Relaxed surfaces of Fe13Sn3 (Pm-3m)

Miller indices refer to the conventional cell with roughly a = 6.0 Å. A slab's termination, or an adsorbate's site, needn't be the most stable one. Unless it was free, the lattice is the bulk crystal's, which may come from another functional.

A (100) slab (26 Fe and 6 Sn atoms, net moment 70.3 μB), relaxed in r2SCAN with the first 16 atoms held:
32
Lattice="5.9775 0 0 0 5.9775 0 0 0 24.6533" pbc="T T F"
Fe 1.407 1.407 9.954
Fe 4.57 1.407 9.954
Fe 1.407 4.57 9.954
Fe 4.57 4.57 9.954
Fe 0 0 11.536
Sn 2.989 0 11.536
Sn 0 2.989 11.536
Fe 2.989 2.989 11.536
Fe 1.407 1.407 13.118
Fe 4.57 1.407 13.118
Fe 1.407 4.57 13.118
Fe 4.57 4.57 13.118
Fe 0 0 14.525
Fe 2.989 0 14.525
Fe 0 2.989 14.525
Sn 2.989 2.989 14.525
Fe 1.28 1.28 7.128
Fe 4.698 1.28 7.128
Fe 1.28 4.698 7.128
Fe 4.698 4.698 7.128
Sn 2.989 2.989 8.383
Fe 2.989 0 8.533
Fe 0 2.989 8.533
Fe 0 0 8.63
Fe 1.44 1.44 15.955
Fe 4.538 1.44 15.955
Fe 1.44 4.538 15.955
Fe 4.538 4.538 15.955
Fe 0 0 17.26
Fe 2.989 2.989 17.274
Sn 2.989 0 17.612
Sn 0 2.989 17.612

A (110) slab (39 Fe and 9 Sn atoms, net moment 105.5 μB), relaxed in r2SCAN with the first 16 atoms held:
48
Lattice="5.9775 0 0 0 8.4535 0 0 0 24.9704" pbc="T T F"
Fe 0 0 11.367
Fe 2.989 0 11.367
Fe 1.407 1.99 11.367
Fe 4.57 1.99 11.367
Sn 0 4.227 11.367
Fe 2.989 4.227 11.367
Fe 1.407 6.464 11.367
Fe 4.57 6.464 11.367
Fe 1.407 0 13.357
Fe 4.57 0 13.357
Fe 0 2.113 13.48
Sn 2.989 2.113 13.48
Fe 0 6.34 13.48
Sn 2.989 6.34 13.48
Fe 1.407 4.227 13.604
Fe 4.57 4.227 13.604
Sn 0 0 6.746
Fe 1.442 2.214 7.143
Fe 4.536 2.214 7.143
Fe 1.442 6.24 7.143
Fe 4.536 6.24 7.143
Fe 2.989 0 7.311
Fe 0 4.227 7.273
Fe 2.989 4.227 7.324
Fe 0 2.105 9.241
Fe 1.441 4.227 9.174
Fe 4.537 4.227 9.174
Fe 0 6.349 9.241
Fe 1.356 0 9.263
Fe 4.621 0 9.263
Sn 2.989 2.078 9.294
Sn 2.989 6.376 9.294
Sn 0 0 15.537
Fe 2.989 0 15.531
Fe 0 4.227 15.55
Fe 2.989 4.227 15.59
Fe 1.47 2.217 15.658
Fe 4.507 2.217 15.658
Fe 1.47 6.236 15.658
Fe 4.507 6.236 15.658
Fe 1.301 4.227 17.526
Fe 4.676 4.227 17.526
Fe 1.583 0 17.614
Fe 4.394 0 17.614
Fe 0 2.042 17.585
Fe 0 6.412 17.585
Sn 2.989 2.203 18.065
Sn 2.989 6.25 18.065

A (211) slab (65 Fe and 15 Sn atoms, net moment 175.5 μB), relaxed in r2SCAN with the first 24 atoms held:
80
Lattice="8.4535 0 0 0 10.3534 0 0 0 26.4816" pbc="T T F"
Fe 1.99 4.263 11.949
Fe 6.464 4.263 11.949
Fe 2.113 1.726 12.021
Fe 6.34 1.726 12.021
Sn 2.113 6.902 12.021
Sn 6.34 6.902 12.021
Fe 2.237 9.541 12.092
Fe 6.217 9.541 12.092
Fe 0 2.639 13.098
Sn 0 0 13.241
Fe 4.227 0 13.241
Fe 4.227 2.437 13.241
Fe 0 5.177 13.241
Fe 4.227 5.177 13.241
Fe 4.227 7.916 13.241
Fe 0 7.715 13.383
Fe 2.237 0.812 14.39
Fe 6.217 0.812 14.39
Sn 2.113 3.451 14.461
Sn 6.34 3.451 14.461
Fe 1.99 6.09 14.532
Fe 6.464 6.09 14.532
Fe 2.113 8.628 14.461
Fe 6.34 8.628 14.461
Sn 2.096 3.492 7.168
Sn 6.95 6.298 7.377
Fe 2.471 8.376 7.376
Fe 6.415 3.549 7.506
Fe 1.384 6.197 7.7
Fe 4.277 4.328 8.365
Fe 4.252 6.801 8.382
Fe 0.044 1.912 8.545
Fe 0.044 8.295 8.535
Fe 4.256 1.767 8.57
Fe 8.437 4.319 8.584
Fe 4.309 9.292 8.615
Sn 6.555 0.013 9.316
Sn 1.999 10.339 9.328
Fe 2.192 7.668 9.549
Fe 6.251 7.766 9.526
Fe 6.416 2.615 9.626
Fe 2.044 2.589 9.687
Fe 2.205 5.078 9.663
Fe 6.247 5.104 9.704
Fe 8.439 6.218 10.192
Fe 4.225 6.067 10.693
Fe 0.026 1.021 10.808
Fe 0.009 3.511 10.84
Fe 4.254 0.746 10.852
Sn 4.227 3.42 10.865
Fe 4.223 8.596 10.888
Fe 8.441 8.701 10.93
Fe 8.441 1.653 15.552
Fe 4.223 1.758 15.594
Fe 0.009 6.843 15.642
Sn 4.227 6.933 15.616
Fe 4.254 9.608 15.629
Fe 0.026 9.332 15.673
Fe 4.225 4.287 15.788
Fe 8.439 4.135 16.289
Fe 6.247 5.249 16.777
Fe 2.205 5.275 16.818
Fe 2.044 7.764 16.794
Fe 2.192 2.685 16.932
Fe 6.416 7.739 16.855
Fe 6.251 2.587 16.956
Sn 1.999 0.014 17.154
Sn 6.555 10.34 17.165
Fe 4.309 1.061 17.867
Fe 0.044 2.058 17.947
Fe 8.437 6.034 17.898
Fe 0.044 8.442 17.936
Fe 4.256 8.586 17.911
Fe 4.252 3.552 18.099
Fe 4.277 6.025 18.117
Fe 1.384 4.157 18.782
Fe 6.415 6.805 18.976
Fe 2.471 1.977 19.106
Sn 6.95 4.056 19.104
Sn 2.096 6.861 19.314

A (210) slab (52 Fe and 12 Sn atoms, net moment 141.7 μB), relaxed in r2SCAN with the first 24 atoms held:
64
Lattice="5.9775 0 0 0 13.3662 0 0 0 24.8167" pbc="T T F"
Fe 1.407 10.064 10.915
Fe 4.57 10.064 10.915
Fe 1.407 3.459 11.072
Fe 4.57 3.459 11.072
Fe 0 5.346 11.701
Fe 2.989 5.346 11.701
Fe 0 12.03 11.701
Sn 2.989 12.03 11.701
Fe 1.407 7.234 12.33
Fe 4.57 7.234 12.33
Fe 1.407 0.629 12.486
Fe 4.57 0.629 12.486
Fe 0 2.673 13.038
Sn 2.989 2.673 13.038
Sn 0 9.356 13.038
Fe 2.989 9.356 13.038
Fe 1.407 4.717 13.589
Fe 4.57 4.717 13.589
Fe 1.407 11.478 13.745
Fe 4.57 11.478 13.745
Fe 0 0 14.374
Fe 2.989 0 14.374
Fe 0 6.683 14.374
Sn 2.989 6.683 14.374
Sn 2.989 13.146 7.095
Fe 1.31 11.052 7.215
Fe 4.667 11.052 7.215
Sn 0 6.674 7.602
Fe 0 13.161 7.72
Fe 2.989 6.757 7.954
Fe 1.435 8.809 8.368
Fe 4.542 8.809 8.368
Fe 1.729 1.701 8.483
Fe 4.249 1.701 8.483
Sn 2.989 4.022 8.778
Fe 2.989 10.676 9.036
Fe 0 3.942 9.118
Fe 0 10.682 9.109
Fe 1.522 12.672 9.558
Fe 4.456 12.672 9.558
Fe 1.428 5.954 9.777
Fe 4.55 5.954 9.777
Sn 0 1.315 10.394
Fe 0 8.022 10.368
Sn 2.989 8.022 10.398
Fe 2.989 1.345 10.545
Fe 1.414 1.94 14.998
Fe 4.563 1.94 14.998
Fe 1.458 8.691 15.094
Fe 4.52 8.691 15.094
Fe 2.989 4.016 15.569
Fe 0 10.707 15.672
Sn 2.989 10.784 15.753
Sn 0 4.033 15.895
Fe 1.334 12.741 16.334
Fe 4.644 12.741 16.334
Fe 1.497 6.138 16.459
Fe 4.481 6.138 16.459
Fe 0 1.302 16.825
Fe 0 8.036 16.894
Fe 2.989 8.135 16.869
Sn 2.989 1.392 17.086
Fe 1.254 9.956 17.614
Fe 4.724 9.956 17.614

A (310) slab (78 Fe and 18 Sn atoms, net moment 212.1 μB), relaxed in r2SCAN with the first 46 atoms held:
96
Lattice="5.9775 0 0 0 18.9026 0 0 0 26.4562" pbc="T T F"
Fe 1.407 3.67 10.865
Fe 4.57 3.67 10.865
Fe 0 8.506 10.921
Sn 2.989 8.506 10.921
Fe 0 17.957 10.921
Sn 2.989 17.957 10.921
Fe 1.407 13.342 10.976
Fe 4.57 13.342 10.976
Fe 1.407 1 11.755
Fe 4.57 1 11.755
Sn 0 5.671 11.866
Fe 2.989 5.671 11.866
Fe 0 15.122 11.866
Fe 2.989 15.122 11.866
Fe 1.407 10.341 11.976
Fe 4.57 10.341 11.976
Fe 0 2.835 12.811
Sn 2.989 2.835 12.811
Fe 0 12.287 12.811
Sn 2.989 12.287 12.811
Fe 1.407 16.902 12.756
Fe 4.57 16.902 12.756
Fe 1.407 7.672 12.866
Fe 4.57 7.672 12.866
Fe 1.407 14.232 13.645
Fe 4.57 14.232 13.645
Sn 0 0 13.756
Fe 2.989 0 13.756
Fe 0 9.451 13.756
Fe 2.989 9.451 13.756
Fe 1.407 4.67 13.866
Fe 4.57 4.67 13.866
Fe 1.407 11.231 14.646
Fe 4.57 11.231 14.646
Fe 0 6.616 14.701
Sn 2.989 6.616 14.701
Fe 0 16.067 14.701
Sn 2.989 16.067 14.701
Fe 1.407 2.001 14.756
Fe 4.57 2.001 14.756
Fe 1.407 8.561 15.536
Fe 4.57 8.561 15.536
Fe 0 3.781 15.646
Fe 2.989 3.781 15.646
Sn 0 13.232 15.646
Fe 2.989 13.232 15.646
Sn 2.989 0.924 7.083
Fe 1.253 5.735 7.256
Fe 4.725 5.735 7.256
Fe 0 0.929 7.376
Sn 0 16.953 7.984
Fe 1.327 2.792 8.113
Fe 4.651 2.792 8.113
Fe 2.989 7.441 8.249
Fe 0 7.536 8.241
Fe 2.989 17.083 8.314
Sn 2.989 4.644 8.972
Fe 1.48 9.363 8.956
Fe 4.498 9.363 8.956
Sn 2.989 14.128 8.953
Fe 1.438 0.054 9.081
Fe 4.54 0.054 9.081
Fe 0 4.704 9.069
Fe 0 14.283 9.251
Sn 0 11.398 9.797
Fe 1.458 6.624 9.923
Fe 4.519 6.624 9.923
Fe 0 1.883 9.987
Fe 2.989 1.896 9.95
Fe 2.989 11.33 10.113
Fe 1.441 16.038 10.056
Fe 4.536 16.038 10.056
Fe 1.5 17.997 15.683
Fe 4.478 17.997 15.683
Fe 0 10.465 16.522
Fe 0 0.992 16.571
Fe 1.449 5.509 16.602
Fe 4.529 5.509 16.602
Fe 1.515 15.145 16.687
Fe 4.463 15.145 16.687
Sn 2.989 1.062 16.775
Sn 2.989 10.311 16.808
Fe 2.989 7.512 17.266
Fe 0 17.008 17.317
Fe 1.295 3.042 17.436
Fe 4.682 3.042 17.436
Fe 1.618 12.462 17.541
Fe 4.359 12.462 17.541
Fe 2.989 17.061 17.477
Sn 0 7.542 17.611
Fe 0 14.313 18.396
Fe 1.248 18.707 18.418
Fe 4.729 18.707 18.418
Sn 2.989 14.273 18.983
Fe 1.293 16.361 19.176
Fe 4.685 16.361 19.176

A (100) slab (52 Fe and 12 Sn atoms, net moment 141.3 μB), relaxed in r2SCAN:
64
Lattice="5.9775 0 0 0 11.955 0 0 0 26.235" pbc="T T F"
Sn 0 8.858 7.092
Sn 2.989 11.936 7.111
Fe 2.989 9.011 7.419
Fe 0 11.81 7.375
Fe 1.301 1.418 8.694
Fe 4.676 1.418 8.694
Fe 1.269 4.734 8.717
Fe 4.709 4.734 8.717
Fe 1.442 7.291 8.709
Fe 4.536 7.291 8.709
Fe 1.431 10.476 8.733
Fe 4.546 10.476 8.733
Sn 2.989 3.058 9.946
Fe 2.989 0.011 10.124
Fe 0 3.06 10.133
Fe 0 6.025 10.241
Fe 2.989 5.976 10.169
Fe 0 8.924 10.162
Sn 2.989 8.934 10.169
Fe 0 11.949 10.164
Fe 1.448 1.462 11.491
Fe 4.53 1.462 11.491
Fe 1.405 10.533 11.537
Fe 4.572 10.533 11.537
Fe 1.448 4.553 11.566
Fe 4.53 4.553 11.566
Fe 1.434 7.401 11.602
Fe 4.544 7.401 11.602
Fe 0 0.013 13.087
Sn 2.989 0.006 13.067
Sn 0 2.988 13.092
Fe 2.989 2.997 13.074
Fe 0 5.99 13.148
Sn 0 8.965 13.143
Sn 2.989 5.983 13.168
Fe 2.989 8.974 13.161
Fe 1.434 1.424 14.633
Fe 4.544 1.424 14.633
Fe 1.405 4.555 14.698
Fe 4.572 4.555 14.698
Fe 1.448 7.44 14.744
Fe 4.53 7.44 14.744
Fe 1.448 10.53 14.669
Fe 4.53 10.53 14.669
Fe 0 0.047 15.995
Fe 0 2.947 16.073
Sn 2.989 2.957 16.066
Fe 0 5.971 16.071
Fe 2.989 5.988 16.111
Fe 0 9.038 16.102
Fe 2.989 11.954 16.066
Sn 2.989 9.035 16.289
Fe 1.442 1.313 17.526
Fe 4.536 1.313 17.526
Fe 1.431 4.498 17.502
Fe 4.546 4.498 17.502
Fe 1.301 7.395 17.541
Fe 4.676 7.395 17.541
Fe 1.269 10.711 17.518
Fe 4.709 10.711 17.518
Fe 2.989 3.034 18.816
Fe 0 5.832 18.86
Sn 0 2.88 19.143
Sn 2.989 5.959 19.124
